Relaxed surfaces of InMg3N3 (R3m)

Miller indices refer to the conventional cell with roughly a = 3.5 Å, c = 26.5 Å. A slab's termination, or an adsorbate's site, needn't be the most stable one. Unless it was free, the lattice is the bulk crystal's, which may come from another functional.

A (10-11) slab (4 In, 12 Mg and 12 N atoms), relaxed in r2SCAN with the first 14 atoms held:
28
Lattice="3.4996 0 0 -1.7498 8.9361 0 0 0 25.1654" pbc="T T F"
Mg 1.75 8.176 10.181
N 1.75 6.13 10.414
In 1.75 3.922 10.665
N 1.75 0.234 11.085
Mg 0 6.256 11.417
N 0 3.389 11.743
Mg 0 1.368 11.973
Mg 0 8.519 13.193
N 0 6.473 13.425
In 0 4.265 13.677
N 0 0.576 14.096
Mg 1.75 6.599 14.428
N 1.75 3.732 14.754
Mg 1.75 1.711 14.984
Mg 0 7.89 7.228
N 0 5.887 7.407
In 0 3.855 7.725
N 1.75 8.658 8.152
Mg 1.75 6.168 8.383
N 1.75 3.019 8.597
Mg 1.75 1.003 8.958
Mg 1.75 8.868 16.342
N 1.75 6.814 16.534
In 1.75 4.454 16.736
N 1.75 1.181 17.001
Mg 0 6.466 17.462
Mg 0 2.222 17.747
N 0 4.3 17.865

A (11-20) slab (6 In, 18 Mg and 18 N atoms), relaxed in r2SCAN with the first 14 atoms held:
42
Lattice="6.0616 0 0 2.0205 8.8788 0 0 0 23.0891" pbc="T T F"
Mg 2.021 0.918 10.67
N 2.021 2.952 10.67
In 6.062 3.603 10.67
Mg 2.021 5.837 10.67
N 6.062 5.825 10.67
Mg 6.062 7.884 10.67
N 2.021 8.769 10.67
Mg 5.051 0.918 12.419
N 5.051 2.952 12.419
In 3.031 3.603 12.419
N 3.031 5.825 12.419
Mg 5.051 5.837 12.419
Mg 3.031 7.884 12.419
N 5.051 8.769 12.419
N 1.985 2.792 7.022
In 6.279 3.833 7.109
N 6.134 5.913 7.155
Mg 2.054 6.362 7.235
Mg 1.57 0.896 7.377
Mg 6.06 7.902 7.389
N 1.962 8.516 7.527
N 5.069 3.085 8.795
In 2.959 3.556 8.757
Mg 5.05 0.981 8.933
Mg 5.052 5.655 8.897
N 3.043 5.783 8.893
N 4.997 8.836 8.94
Mg 3.087 7.834 9.118
Mg 6.118 7.834 13.971
N 8.028 8.836 14.149
Mg 2.019 0.981 14.156
Mg 2.021 5.655 14.193
N 6.074 5.783 14.197
N 2.038 3.085 14.294
In 5.989 3.556 14.332
N 4.993 8.516 15.562
Mg 4.601 0.896 15.712
Mg 3.029 7.902 15.7
N 3.103 5.913 15.934
Mg 5.085 6.362 15.854
In 3.248 3.833 15.981
N 5.015 2.792 16.067

A (0001) slab (2 In, 6 Mg and 6 N atoms), relaxed in r2SCAN with the first 6 atoms held:
14
Lattice="3.4996 0 0 -1.7498 3.0308 0 0 0 30.0505" pbc="T T F"
In 0 2.021 11.767
Mg 1.75 1.01 14.002
N 0 2.021 13.99
Mg 0 2.021 16.049
N 1.75 1.01 16.934
Mg 0 0 17.961
Mg 0 0 7.114
N 0 2.021 7.965
Mg 1.75 1.01 9.062
N 1.75 1.01 11.067
N 0 0 19.973
In 1.75 1.01 20.728
N 1.75 1.01 22.893
Mg 0 0 23.16

A (10-17) slab (10 In, 30 Mg and 30 N atoms), relaxed in r2SCAN with the first 28 atoms held:
70
Lattice="6.9993 0 0 -1.7498 11.351 0 0 0 26.1935" pbc="T T F"
N 0 10.243 11.128
N 3.5 10.243 11.128
N 0 6.736 11.338
N 3.5 6.736 11.338
Mg 1.75 10.881 11.911
Mg 5.249 10.881 11.911
Mg 0 2.391 12.216
Mg 3.5 2.391 12.216
N 1.75 3.712 12.455
N 5.249 3.712 12.455
In 0 8.504 12.513
In 3.5 8.504 12.513
Mg 0 5.145 12.606
Mg 3.5 5.145 12.606
N 0 0.78 13.499
N 3.5 0.78 13.499
N 1.75 8.624 13.709
N 5.249 8.624 13.709
Mg 1.75 1.419 14.282
Mg 5.249 1.419 14.282
Mg 1.75 4.279 14.587
Mg 5.249 4.279 14.587
N 0 5.601 14.826
N 3.5 5.601 14.826
In 1.75 10.393 14.884
In 5.249 10.393 14.884
Mg 1.75 7.033 14.976
Mg 5.249 7.033 14.976
Mg 1.743 6.679 7.501
Mg 5.25 10.029 7.635
Mg 1.75 10.086 7.62
In -0.079 4.113 7.69
In 3.58 4.139 7.678
Mg 0.003 1.293 7.9
Mg 3.496 1.325 7.913
N 0.006 11.29 7.902
N 3.494 11.289 7.903
N 1.749 8.307 8.641
N 1.747 4.994 8.741
N 5.25 8.392 8.753
N 5.251 4.776 8.901
Mg -0.003 8.994 9.527
Mg 3.503 8.992 9.526
Mg 1.748 0.55 9.923
Mg 5.251 0.545 9.915
In 5.251 6.609 9.951
N 0.01 1.884 10.103
N 3.489 1.888 10.103
Mg 1.751 3.341 10.22
In 1.749 6.566 10.226
Mg 5.248 3.308 10.3
N 5.251 2.66 15.799
N 1.748 2.705 15.889
N 3.496 10.415 16.09
N 0.003 10.624 16.201
Mg -0.026 3.03 16.702
Mg 3.525 3.013 16.697
Mg 3.565 6.122 16.935
Mg -0.057 6.165 16.948
N 1.745 7.441 17.013
N 5.256 7.533 16.963
Mg 3.496 8.68 17.096
Mg -0.005 8.767 17.071
In 5.251 0.78 17.244
In 1.747 1.012 17.605
N -0.15 1.696 18.339
N 3.646 1.688 18.337
N 4.65 4.609 18.286
N 5.871 4.626 18.273
Mg 5.243 2.641 19.165
